Relaxed structures from a DFT study of a vacancy of Mo beside an adatom of H in free-standing monolayer 2H-MoS2

They can include metastable forms and reference structures, such as a clean host or a free molecule. Learned potentials proposed many of the starting structures, and made any amorphous part.

A slab (HMo35S72, charge +2, net moment 1 μB), relaxed in r2SCAN+rVV10:
108
Lattice="19.0338 0 0 -9.5169 16.4837 0 0 0 19" pbc="T T F"
S 3.179 1.835 7.294
S 6.36 1.838 7.321
S 9.527 1.834 7.341
S 0.03 1.894 7.327
S -1.587 4.578 7.331
S 1.598 4.634 7.309
S 4.772 4.589 7.321
S 7.939 4.583 7.334
S 11.103 4.574 7.34
S 14.271 4.557 7.342
S -3.177 7.324 7.325
S 0.002 7.339 7.322
S 3.183 7.34 7.333
S 6.352 7.332 7.343
S 9.513 7.328 7.342
S 12.681 7.321 7.331
S -4.762 10.069 7.325
S -1.582 10.075 7.327
S 1.595 10.08 7.342
S 11.083 10.08 7.344
S -6.343 12.816 7.329
S -3.16 12.814 7.321
S 0.011 12.823 7.342
S -4.704 15.55 7.306
S -7.854 15.554 7.319
S -1.568 15.568 7.331
S 12.697 1.825 7.367
S 15.888 1.781 7.409
S 4.764 10.078 7.363
S 7.929 10.082 7.369
S 3.182 12.825 7.376
S 6.341 12.822 7.422
S 9.486 12.866 7.408
S 1.594 15.569 7.361
S 4.759 15.562 7.421
S 8.035 15.627 7.704
Mo 1.581 2.791 8.837
Mo -6.305 16.457 8.837
Mo 6.36 0.008 8.88
Mo 9.515 0.004 8.903
Mo 12.668 0.007 8.942
Mo 4.759 2.747 8.868
Mo 14.282 2.742 8.927
Mo -1.559 2.774 8.925
Mo 7.934 2.751 8.89
Mo 11.102 2.75 8.908
Mo 0.002 5.511 8.879
Mo 3.187 5.502 8.882
Mo 6.35 5.494 8.891
Mo 9.519 5.495 8.896
Mo 12.689 5.493 8.894
Mo 15.852 5.495 8.885
Mo -1.587 8.243 8.882
Mo 1.586 8.243 8.891
Mo 4.762 8.237 8.905
Mo 7.934 8.238 8.911
Mo 11.102 8.241 8.895
Mo 14.272 8.239 8.883
Mo -3.172 10.986 8.882
Mo -0.001 10.988 8.894
Mo 3.169 10.984 8.919
Mo 6.341 10.967 8.944
Mo 9.517 10.996 8.929
Mo 12.686 10.98 8.886
Mo -7.892 13.743 8.92
Mo -4.743 13.729 8.878
Mo -1.585 13.735 8.889
Mo 1.58 13.735 8.918
Mo 4.742 13.726 8.968
Mo 7.881 13.702 9.022
Mo 6.291 16.456 9.021
S -7.94 15.586 10.345
S 0.009 1.823 10.36
S 3.152 1.818 10.396
S 6.339 1.838 10.439
S -1.582 4.618 10.449
S 1.589 4.59 10.43
S 4.762 4.569 10.44
S -3.175 7.33 10.44
S -0.003 7.333 10.444
S 12.692 7.326 10.448
S -4.755 10.068 10.441
S -1.592 10.069 10.443
S -6.309 12.806 10.449
S -3.168 12.814 10.443
S -4.745 15.563 10.429
S -1.592 15.568 10.449
S 9.508 1.839 10.459
S 12.675 1.851 10.484
S 15.869 1.852 10.507
S 7.932 4.578 10.451
S 11.102 4.587 10.458
S 14.274 4.593 10.46
S 3.17 7.32 10.451
S 6.347 7.313 10.461
S 9.524 7.319 10.459
S 4.741 10.044 10.482
S 1.573 10.063 10.459
S 7.941 10.051 10.487
S 11.116 10.064 10.461
S -0.015 12.814 10.458
S 3.138 12.801 10.495
S 6.293 12.755 10.536
S 9.54 12.818 10.506
S 1.552 15.566 10.48
S 4.676 15.556 10.535
S 7.836 15.514 10.693
H 7.059 15.065 11.706

A slab (HMo35S72, charge +2, net moment 1 μB), relaxed in r2SCAN+rVV10:
108
Lattice="19.0338 0 0 -9.5169 16.4837 0 0 0 19" pbc="T T F"
S 3.177 1.833 7.733
S 1.598 4.634 7.746
S -4.706 15.55 7.743
S 6.36 1.838 7.754
S 9.528 1.834 7.775
S 12.699 1.824 7.803
S 0.03 1.89 7.779
S -1.588 4.579 7.768
S 4.772 4.589 7.755
S 7.939 4.584 7.767
S 11.104 4.574 7.775
S 14.272 4.554 7.78
S -3.178 7.324 7.76
S 0 7.338 7.758
S 3.181 7.34 7.767
S 6.352 7.334 7.776
S 9.513 7.329 7.776
S 12.68 7.32 7.767
S -4.763 10.068 7.76
S -1.584 10.074 7.762
S 1.592 10.079 7.777
S 4.762 10.079 7.797
S 7.929 10.085 7.804
S 11.08 10.082 7.78
S -6.344 12.816 7.765
S -3.162 12.814 7.757
S 0.009 12.822 7.777
S 3.178 12.823 7.813
S 9.483 12.874 7.848
S -7.86 15.557 7.774
S -1.568 15.568 7.765
S 1.593 15.567 7.796
S 15.893 1.775 7.851
S 6.335 12.825 7.861
S 4.757 15.557 7.861
S 8.031 15.625 8.154
Mo 6.36 0.008 9.314
Mo 9.514 0.004 9.337
Mo 4.759 2.748 9.303
Mo 11.103 2.75 9.343
Mo 1.583 2.796 9.277
Mo 7.934 2.751 9.323
Mo 0.001 5.512 9.316
Mo 3.188 5.503 9.317
Mo 6.35 5.495 9.324
Mo 9.519 5.496 9.33
Mo 12.689 5.492 9.33
Mo 15.851 5.495 9.322
Mo -1.589 8.242 9.317
Mo 1.585 8.242 9.325
Mo 4.761 8.237 9.338
Mo 7.933 8.24 9.344
Mo 11.101 8.242 9.33
Mo 14.27 8.239 9.318
Mo -3.173 10.986 9.317
Mo -0.004 10.987 9.329
Mo 12.685 10.98 9.322
Mo -4.744 13.729 9.315
Mo -1.586 13.735 9.324
Mo -6.301 16.458 9.279
Mo 12.666 0.006 9.379
Mo 14.284 2.739 9.365
Mo -1.561 2.779 9.365
Mo 3.166 10.982 9.355
Mo 6.339 10.966 9.379
Mo 9.514 11 9.365
Mo -7.89 13.738 9.359
Mo 1.577 13.733 9.354
Mo 4.735 13.723 9.409
Mo 7.872 13.702 9.465
Mo 6.285 16.449 9.465
S 3.155 1.821 10.834
S 0.009 1.852 10.819
S -7.913 15.571 10.806
S 6.34 1.839 10.872
S 9.508 1.839 10.893
S 12.675 1.85 10.921
S 15.874 1.845 10.947
S -1.585 4.623 10.888
S 1.591 4.595 10.867
S 4.763 4.571 10.874
S 7.933 4.579 10.884
S 11.101 4.586 10.892
S 14.274 4.591 10.896
S -3.177 7.33 10.876
S -0.004 7.334 10.88
S 3.17 7.321 10.885
S 6.347 7.314 10.894
S 9.523 7.32 10.893
S 12.69 7.326 10.883
S 4.739 10.042 10.916
S -4.756 10.067 10.876
S -1.594 10.069 10.879
S 1.57 10.061 10.895
S 7.94 10.052 10.921
S 11.113 10.065 10.896
S -6.307 12.801 10.887
S -3.168 12.813 10.878
S -0.019 12.813 10.894
S 3.131 12.797 10.933
S 9.536 12.825 10.946
S -4.739 15.563 10.866
S -1.592 15.568 10.883
S 1.549 15.566 10.915
S 6.282 12.745 10.978
S 4.661 15.551 10.978
H 8.789 16.075 11.001
S 7.643 15.402 11.267

A slab (HMo35S72, charge +2, net moment 1 μB), relaxed in r2SCAN+rVV10:
108
Lattice="19.0338 0 0 -9.5169 16.4837 0 0 0 19" pbc="T T F"
S 6.374 1.847 7.343
S 3.199 1.863 7.285
S 1.607 4.672 7.343
S -4.754 10.048 7.342
S -6.333 12.76 7.29
S -3.167 12.815 7.343
S -4.692 15.56 7.275
S -1.553 15.571 7.345
S 9.539 1.832 7.369
S 12.708 1.821 7.408
S 0.033 1.944 7.374
S 14.276 4.549 7.379
S -1.59 4.593 7.375
S 4.775 4.604 7.35
S 7.943 4.58 7.365
S 11.109 4.564 7.375
S -3.174 7.326 7.354
S 3.181 7.349 7.366
S 6.348 7.325 7.373
S 9.515 7.31 7.371
S 12.688 7.302 7.361
S 0.001 7.353 7.353
S 11.091 10.041 7.366
S -1.582 10.078 7.351
S 1.591 10.085 7.371
S 4.755 10.071 7.387
S 7.919 10.05 7.389
S 0.011 12.825 7.364
S 3.176 12.823 7.404
S 6.324 12.805 7.43
S 9.459 12.786 7.379
S 1.599 15.568 7.392
S 15.898 1.785 7.464
S 4.748 15.56 7.452
S -8.059 15.621 7.609
S 7.964 15.607 7.693
Mo 3.321 0.045 8.822
Mo 1.575 2.822 8.842
Mo 6.364 0 8.885
Mo 9.518 0.002 8.93
Mo 7.944 2.746 8.916
Mo 11.108 2.744 8.944
Mo 4.76 2.76 8.889
Mo 0.003 5.535 8.917
Mo 3.196 5.517 8.919
Mo 6.352 5.492 8.924
Mo 9.523 5.485 8.929
Mo 12.693 5.483 8.93
Mo 15.849 5.509 8.92
Mo 4.76 8.238 8.937
Mo 7.932 8.221 8.938
Mo 11.108 8.219 8.922
Mo 14.275 8.233 8.911
Mo -1.589 8.252 8.913
Mo 1.584 8.253 8.924
Mo -3.179 10.983 8.9
Mo -0.007 10.994 8.921
Mo 3.165 10.983 8.947
Mo 9.512 10.958 8.943
Mo 12.698 10.962 8.9
Mo 11.136 13.572 8.867
Mo -4.788 13.744 8.869
Mo -1.587 13.742 8.906
Mo 1.576 13.735 8.947
Mo 12.668 0.001 8.98
Mo 14.285 2.743 8.972
Mo -1.557 2.811 8.994
Mo 6.335 10.954 8.963
Mo 4.738 13.717 8.993
Mo 7.876 13.659 9.025
Mo 6.277 16.447 9.051
S -8.316 15.794 9.654
S 3.153 1.821 10.411
S 6.344 1.831 10.45
S -3.196 12.83 10.438
S -4.758 15.567 10.431
S 9.511 1.832 10.491
S 12.678 1.844 10.524
S -0.015 1.958 10.462
S 1.593 4.602 10.46
S 4.766 4.571 10.473
S 7.935 4.569 10.482
S 11.105 4.579 10.493
S 14.278 4.594 10.499
S -1.593 4.664 10.492
S -3.174 7.341 10.474
S 3.169 7.332 10.486
S 6.346 7.308 10.493
S 9.526 7.308 10.489
S 12.697 7.317 10.48
S -0.004 7.351 10.481
S 4.739 10.045 10.51
S 7.937 10.034 10.507
S 11.123 10.043 10.477
S -4.753 10.063 10.465
S -1.6 10.082 10.47
S 1.567 10.073 10.489
S -6.33 12.807 10.458
S -0.027 12.819 10.484
S 3.135 12.798 10.523
S 9.544 12.784 10.508
S -1.596 15.567 10.468
S 1.549 15.562 10.512
S 15.871 1.848 10.55
S 6.296 12.739 10.554
S 4.675 15.542 10.569
S 7.834 15.48 10.696
H 7.077 15.033 11.725

A slab (HMo35S72, charge +2, net moment 3 μB), relaxed in r2SCAN+rVV10:
108
Lattice="19.0338 0 0 -9.5169 16.4837 0 0 0 19" pbc="T T F"
S 6.378 1.838 7.347
S 3.21 1.879 7.321
S -1.589 4.623 7.325
S 1.607 4.65 7.316
S 4.786 4.6 7.342
S 7.947 4.578 7.35
S -3.18 7.327 7.344
S -0.003 7.348 7.341
S 3.18 7.346 7.343
S 12.688 7.311 7.347
S -4.762 10.059 7.346
S -1.594 10.079 7.346
S -6.348 12.793 7.331
S -4.72 15.568 7.317
S -1.57 15.567 7.349
S 9.533 1.828 7.355
S 12.694 1.82 7.37
S 15.884 1.787 7.393
S 0.028 1.953 7.394
S 11.11 4.567 7.355
S 14.273 4.557 7.355
S 6.352 7.326 7.351
S 9.519 7.313 7.354
S 1.58 10.079 7.353
S 4.748 10.065 7.363
S 7.921 10.051 7.37
S 11.096 10.05 7.361
S -3.184 12.822 7.358
S -0.007 12.82 7.356
S 3.159 12.812 7.377
S 6.314 12.786 7.4
S 9.466 12.794 7.384
S 4.714 15.541 7.399
S 1.581 15.561 7.369
S 7.916 15.564 7.639
S -8.17 15.735 7.855
Mo 6.367 -0.001 8.905
Mo 9.516 -0.001 8.918
Mo 3.335 0.07 8.892
Mo 7.95 2.749 8.909
Mo 11.109 2.742 8.92
Mo 14.28 2.735 8.926
Mo -1.585 2.838 8.904
Mo 4.789 2.769 8.899
Mo 1.651 2.856 8.885
Mo 0.004 5.519 8.896
Mo 3.192 5.521 8.899
Mo 6.36 5.5 8.907
Mo 9.527 5.486 8.911
Mo 12.694 5.485 8.91
Mo 15.854 5.498 8.903
Mo -1.594 8.248 8.902
Mo 1.585 8.248 8.905
Mo 4.759 8.235 8.913
Mo 7.932 8.223 8.918
Mo 11.108 8.221 8.912
Mo 14.271 8.232 8.905
Mo 6.325 10.947 8.94
Mo -3.183 10.982 8.905
Mo -0.012 10.988 8.911
Mo 3.158 10.977 8.925
Mo 9.507 10.954 8.932
Mo 12.693 10.968 8.91
Mo 11.115 13.579 8.917
Mo -4.786 13.749 8.904
Mo -1.591 13.739 8.91
Mo 1.568 13.729 8.927
Mo 3.143 16.482 8.944
Mo 7.862 13.635 9.001
Mo 4.726 13.71 8.959
Mo 6.25 16.423 8.981
S -8.187 15.733 9.921
S 0.017 1.88 10.317
S 6.368 1.838 10.461
S 9.521 1.832 10.476
S 12.685 1.841 10.491
S 15.887 1.834 10.477
S 3.199 1.876 10.462
S -1.581 4.628 10.471
S 1.602 4.634 10.468
S 4.778 4.594 10.461
S 7.942 4.578 10.468
S 11.109 4.576 10.472
S 14.277 4.577 10.47
S -3.176 7.327 10.462
S -0.005 7.341 10.46
S 3.172 7.333 10.468
S 6.347 7.315 10.474
S 9.524 7.308 10.473
S 12.694 7.312 10.469
S 4.733 10.04 10.487
S 7.927 10.03 10.49
S 11.115 10.038 10.473
S -4.757 10.057 10.467
S -1.599 10.072 10.465
S 1.568 10.066 10.473
S 6.277 12.733 10.53
S -6.333 12.794 10.489
S -3.188 12.821 10.454
S -0.023 12.812 10.476
S 3.131 12.794 10.498
S 9.514 12.76 10.517
S 4.67 15.539 10.528
S -4.732 15.573 10.485
S -1.583 15.566 10.473
S 1.554 15.559 10.49
S 7.817 15.484 10.624
H 7.086 15.064 11.684

A slab (HMo35S72, net moment 1 μB), relaxed in r2SCAN+rVV10:
108
Lattice="19.0338 0 0 -9.5169 16.4837 0 0 0 19" pbc="T T F"
S 7.785 15.48 7.739
S 6.339 1.824 7.837
S 9.517 1.83 7.809
S 12.7 1.828 7.788
S 15.914 1.802 7.777
S 0.006 1.903 7.821
S -1.581 4.631 7.794
S 1.6 4.585 7.823
S 4.765 4.561 7.82
S 7.937 4.572 7.808
S 11.11 4.576 7.799
S 14.287 4.572 7.79
S -3.176 7.341 7.801
S -0.001 7.343 7.797
S 3.174 7.327 7.797
S 6.354 7.32 7.801
S 9.527 7.326 7.805
S 12.692 7.327 7.807
S -4.765 10.084 7.825
S -1.599 10.083 7.81
S 1.572 10.072 7.796
S 4.748 10.059 7.791
S 7.95 10.08 7.806
S 11.107 10.088 7.826
S -3.188 12.829 7.84
S -0.022 12.82 7.808
S 3.139 12.802 7.785
S 6.315 12.785 7.795
S 4.687 15.533 7.776
S -1.602 15.568 7.826
S 1.56 15.561 7.796
S 3.148 1.799 7.885
S -6.343 12.837 7.876
S 9.533 12.879 7.857
S -4.78 15.573 7.887
S -8.094 15.66 8.198
Mo 14.307 2.729 9.332
Mo -1.514 2.787 9.321
Mo 3.159 10.98 9.349
Mo 6.332 10.963 9.349
Mo 4.718 13.708 9.339
Mo 6.321 16.403 9.293
Mo 3.149 16.478 9.345
Mo 6.36 0.004 9.407
Mo 9.515 -0.002 9.367
Mo 4.764 2.746 9.401
Mo 7.94 2.748 9.374
Mo 11.118 2.744 9.353
Mo 1.59 2.783 9.421
Mo -3.176 5.507 9.352
Mo 0.005 5.526 9.36
Mo 3.187 5.512 9.364
Mo 6.354 5.494 9.364
Mo 9.527 5.492 9.359
Mo 12.7 5.485 9.353
Mo -4.758 8.241 9.367
Mo -1.587 8.25 9.36
Mo 1.585 8.248 9.355
Mo 4.759 8.238 9.352
Mo 7.938 8.242 9.358
Mo 11.107 8.241 9.368
Mo -3.173 10.989 9.382
Mo -0.007 10.989 9.362
Mo 9.52 11.002 9.381
Mo 12.69 10.978 9.4
Mo -4.747 13.732 9.428
Mo -1.588 13.736 9.383
Mo 1.572 13.728 9.355
Mo 7.864 13.726 9.371
Mo 3.209 -0.001 9.494
Mo -7.886 13.736 9.46
S 15.928 1.778 10.845
S 9.538 1.835 10.919
S 12.718 1.828 10.898
S 0.014 1.938 10.941
S -1.586 4.604 10.902
S 1.598 4.641 10.93
S 4.771 4.597 10.931
S 7.944 4.585 10.921
S 11.117 4.572 10.91
S 14.291 4.553 10.901
S -3.171 7.326 10.916
S 0.001 7.345 10.919
S 3.176 7.34 10.915
S 6.35 7.329 10.912
S 9.52 7.32 10.917
S 12.693 7.311 10.917
S -4.749 10.053 10.939
S -1.581 10.069 10.926
S 1.583 10.072 10.913
S 4.746 10.062 10.908
S 7.926 10.07 10.917
S 11.093 10.061 10.94
S 0.004 12.814 10.925
S 3.152 12.806 10.91
S 6.289 12.778 10.903
S 9.483 12.841 10.944
S 4.728 15.547 10.882
S 7.834 15.495 10.89
S -1.561 15.566 10.943
S 1.583 15.562 10.914
H -8.862 16.109 10.942
S 6.368 1.845 10.95
S 3.178 1.868 10.989
S -6.308 12.772 10.989
S -3.148 12.806 10.957
S -4.689 15.559 11.001
S -7.716 15.45 11.261

A slab (HMo35S72, net moment 1 μB), relaxed in r2SCAN+rVV10:
108
Lattice="19.0338 0 0 -9.5169 16.4837 0 0 0 19" pbc="T T F"
S 3.121 1.801 7.32
S 6.335 1.823 7.344
S -0.003 1.975 7.308
S 4.748 4.573 7.344
S 1.587 4.656 7.333
S 0 7.357 7.347
S -3.148 12.805 7.349
S -7.828 15.501 7.324
S -4.698 15.529 7.336
S 9.517 1.827 7.367
S 12.696 1.82 7.391
S 15.895 1.794 7.429
S -1.602 4.604 7.362
S 7.923 4.573 7.357
S 11.096 4.569 7.366
S 14.269 4.557 7.37
S -3.178 7.335 7.351
S 3.178 7.349 7.357
S 6.342 7.326 7.368
S 9.506 7.322 7.366
S 12.679 7.319 7.36
S -4.755 10.065 7.353
S -1.576 10.08 7.355
S 1.599 10.089 7.368
S 4.767 10.085 7.386
S 7.925 10.081 7.393
S 11.082 10.075 7.373
S -6.336 12.797 7.368
S 0.019 12.823 7.369
S 3.189 12.829 7.399
S 6.359 12.835 7.444
S 9.503 12.859 7.432
S -1.565 15.56 7.358
S 1.601 15.567 7.386
S 4.777 15.567 7.441
S 8.102 15.666 7.757
Mo 1.519 2.802 8.841
Mo -6.337 16.395 8.849
Mo 4.725 2.727 8.882
Mo 7.915 2.741 8.911
Mo 11.096 2.744 8.931
Mo -0.005 5.536 8.902
Mo 3.176 5.512 8.904
Mo 6.332 5.482 8.911
Mo 9.507 5.487 8.918
Mo 12.682 5.489 8.919
Mo 15.845 5.514 8.913
Mo 4.757 8.242 8.927
Mo 7.926 8.233 8.932
Mo 11.096 8.234 8.92
Mo 14.272 8.24 8.91
Mo -1.587 8.253 8.91
Mo 1.586 8.254 8.916
Mo -3.164 10.983 8.911
Mo 0.005 10.992 8.922
Mo 3.174 10.99 8.943
Mo 12.698 10.965 8.916
Mo -4.728 13.712 8.906
Mo -1.576 13.73 8.917
Mo 1.588 13.736 8.943
Mo -3.156 16.477 8.905
Mo 0 16.481 8.927
Mo 12.677 0.004 8.964
Mo 14.276 2.74 8.95
Mo -1.575 2.798 8.952
Mo 6.342 10.973 8.965
Mo 9.512 10.987 8.954
Mo -7.891 13.716 8.96
Mo 4.75 13.729 8.987
Mo 7.909 13.717 9.04
Mo 6.321 16.461 9.033
S 3.09 1.786 10.385
S -0.016 1.918 10.432
S 1.581 4.602 10.443
S -7.867 15.514 10.442
S -4.742 15.552 10.447
S 6.309 1.828 10.454
S 9.496 1.834 10.477
S 12.674 1.845 10.505
S 15.877 1.862 10.523
S 4.738 4.549 10.454
S -1.595 4.644 10.47
S 7.915 4.568 10.468
S 11.093 4.58 10.478
S 14.269 4.59 10.481
S -3.176 7.339 10.469
S -0.003 7.346 10.471
S 3.168 7.326 10.473
S 6.336 7.304 10.478
S 9.514 7.312 10.479
S 12.687 7.322 10.471
S 7.934 10.048 10.507
S -4.748 10.062 10.47
S -1.585 10.073 10.472
S 1.58 10.071 10.485
S 4.746 10.051 10.503
S 11.112 10.057 10.484
S -6.295 12.781 10.475
S -3.157 12.808 10.472
S -0.005 12.816 10.485
S 3.15 12.807 10.517
S 9.553 12.806 10.533
S -1.588 15.563 10.474
S 1.563 15.567 10.502
S 6.311 12.771 10.552
S 4.701 15.561 10.55
S 7.882 15.537 10.699
H 7.085 15.078 11.692

A slab (HMo35S72, net moment 1 μB), relaxed in r2SCAN+rVV10:
108
Lattice="19.0338 0 0 -9.5169 16.4837 0 0 0 19" pbc="T T F"
S -0.003 1.987 7.746
S 3.12 1.799 7.77
S 6.332 1.822 7.782
S 9.517 1.826 7.8
S 12.699 1.819 7.821
S -1.601 4.613 7.793
S 4.748 4.569 7.782
S 7.924 4.572 7.791
S 11.098 4.568 7.798
S 14.271 4.556 7.801
S 1.589 4.654 7.772
S -3.179 7.338 7.784
S 3.178 7.348 7.79
S 6.343 7.324 7.801
S 9.507 7.321 7.8
S 12.679 7.318 7.794
S 0 7.359 7.78
S -4.758 10.068 7.789
S -1.579 10.082 7.789
S 1.597 10.088 7.801
S 4.766 10.084 7.819
S 7.926 10.08 7.828
S 11.083 10.075 7.81
S -6.343 12.801 7.811
S -3.155 12.808 7.787
S 0.015 12.823 7.802
S 3.187 12.827 7.833
S -7.859 15.517 7.8
S -4.711 15.533 7.782
S -1.57 15.561 7.793
S 1.599 15.566 7.818
S 15.903 1.788 7.857
S 6.358 12.834 7.879
S 9.5 12.858 7.873
S 4.773 15.558 7.871
S 8.089 15.662 8.192
Mo 4.726 2.726 9.324
Mo 7.916 2.74 9.346
Mo 1.525 2.804 9.289
Mo -0.005 5.539 9.336
Mo 3.178 5.514 9.34
Mo 6.334 5.481 9.346
Mo 15.845 5.516 9.344
Mo 14.272 8.24 9.344
Mo -1.588 8.254 9.343
Mo 1.586 8.255 9.349
Mo -3.166 10.984 9.347
Mo -4.732 13.713 9.349
Mo -6.343 16.397 9.309
Mo -3.158 16.478 9.343
Mo 12.677 0.003 9.395
Mo 11.099 2.743 9.362
Mo 14.282 2.736 9.378
Mo -1.567 2.806 9.376
Mo 9.509 5.485 9.351
Mo 12.684 5.487 9.351
Mo 4.757 8.241 9.36
Mo 7.926 8.231 9.366
Mo 11.097 8.233 9.355
Mo 0.003 10.992 9.355
Mo 3.172 10.988 9.376
Mo 6.34 10.972 9.399
Mo 9.511 10.985 9.391
Mo 12.697 10.965 9.355
Mo -7.899 13.713 9.405
Mo -1.578 13.73 9.352
Mo 1.586 13.734 9.375
Mo 4.748 13.726 9.421
Mo -0.001 16.481 9.359
Mo 7.908 13.707 9.483
Mo 6.319 16.446 9.459
S 3.094 1.794 10.837
S 6.314 1.828 10.893
S 9.5 1.833 10.91
S 12.68 1.844 10.934
S -0.017 1.948 10.89
S 15.889 1.85 10.945
S -1.596 4.647 10.901
S 1.583 4.611 10.879
S 4.741 4.552 10.891
S 7.918 4.568 10.903
S 11.095 4.578 10.91
S 14.272 4.584 10.911
S -3.177 7.34 10.902
S -0.003 7.349 10.905
S 3.168 7.329 10.908
S 6.337 7.304 10.912
S 9.515 7.31 10.913
S 12.688 7.319 10.904
S 4.744 10.05 10.936
S 7.932 10.045 10.941
S -4.749 10.061 10.907
S -1.586 10.074 10.906
S 1.578 10.071 10.918
S 11.111 10.054 10.921
S -6.297 12.778 10.918
S -3.157 12.807 10.91
S -0.006 12.815 10.919
S 3.147 12.805 10.95
S -7.846 15.502 10.922
S -4.736 15.551 10.891
S -1.587 15.563 10.908
S 1.563 15.567 10.933
H 8.862 16.1 10.94
S 6.303 12.762 10.992
S 9.547 12.8 10.975
S 4.695 15.557 10.985
S 7.719 15.438 11.254

A slab (HMo35S72, net moment 3 μB), relaxed in r2SCAN+rVV10:
108
Lattice="19.0338 0 0 -9.5169 16.4837 0 0 0 19" pbc="T T F"
S 3.182 1.835 7.332
S 6.357 1.834 7.345
S 0.041 1.885 7.345
S -1.58 4.583 7.347
S 1.598 4.623 7.329
S 4.769 4.587 7.344
S -3.174 7.325 7.345
S 0.001 7.34 7.341
S 3.178 7.339 7.349
S -4.762 10.072 7.346
S -1.585 10.075 7.346
S -3.164 12.815 7.343
S -4.724 15.556 7.333
S -1.574 15.566 7.35
S 9.527 1.83 7.359
S 12.702 1.819 7.38
S 15.9 1.777 7.411
S 7.939 4.581 7.352
S 11.108 4.572 7.358
S 14.281 4.554 7.36
S 6.35 7.332 7.359
S 9.516 7.329 7.358
S 12.686 7.321 7.351
S 1.587 10.078 7.357
S 4.755 10.074 7.373
S 7.926 10.084 7.38
S 11.087 10.084 7.362
S -6.343 12.824 7.351
S 0.004 12.82 7.358
S 3.168 12.817 7.385
S 6.327 12.813 7.419
S 9.49 12.866 7.412
S -7.891 15.581 7.366
S 1.586 15.563 7.374
S 4.744 15.551 7.42
S 8.013 15.612 7.715
Mo 6.358 0 8.9
Mo 9.513 -0.001 8.918
Mo 7.936 2.749 8.908
Mo 11.108 2.746 8.921
Mo 14.289 2.736 8.935
Mo -1.544 2.77 8.922
Mo 1.6 2.793 8.875
Mo 4.765 2.751 8.894
Mo -3.173 5.495 8.903
Mo 0.005 5.514 8.897
Mo 3.183 5.509 8.9
Mo 6.35 5.495 8.907
Mo 9.522 5.494 8.911
Mo 12.695 5.49 8.91
Mo -4.759 8.24 8.902
Mo -1.587 8.244 8.9
Mo 1.584 8.245 8.907
Mo 4.756 8.238 8.917
Mo 7.933 8.241 8.922
Mo 11.105 8.242 8.911
Mo -6.344 10.987 8.906
Mo -3.172 10.987 8.901
Mo -0.005 10.987 8.911
Mo 3.161 10.98 8.931
Mo 9.514 10.996 8.937
Mo -7.901 13.748 8.927
Mo -4.745 13.732 8.9
Mo -1.586 13.734 8.908
Mo 1.574 13.73 8.931
Mo -6.303 16.477 8.881
Mo 6.329 10.964 8.95
Mo 4.727 13.715 8.971
Mo 7.869 13.691 9.018
Mo 6.285 16.438 9.011
Mo 3.147 16.481 8.951
S 0.022 1.823 10.372
S 3.165 1.829 10.434
S -7.935 15.594 10.378
S 6.344 1.834 10.457
S 9.513 1.835 10.471
S 12.686 1.842 10.492
S 15.893 1.841 10.497
S -1.574 4.605 10.46
S 1.592 4.599 10.453
S 4.761 4.577 10.457
S 7.934 4.578 10.464
S 11.107 4.583 10.469
S 14.283 4.582 10.47
S -3.172 7.328 10.457
S -0.003 7.334 10.46
S 3.168 7.324 10.466
S 6.346 7.317 10.471
S 9.524 7.322 10.47
S 12.694 7.325 10.462
S 4.737 10.045 10.491
S -4.756 10.071 10.459
S -1.593 10.069 10.461
S 1.57 10.063 10.474
S 7.936 10.057 10.492
S 11.112 10.07 10.472
S -6.319 12.818 10.465
S -3.169 12.814 10.461
S -0.018 12.812 10.474
S 3.132 12.796 10.504
S 6.285 12.753 10.54
S 9.545 12.825 10.504
S 4.676 15.547 10.537
S -4.744 15.563 10.456
S -1.592 15.565 10.466
S 1.552 15.562 10.491
S 7.843 15.509 10.67
H 7.052 15.055 11.671
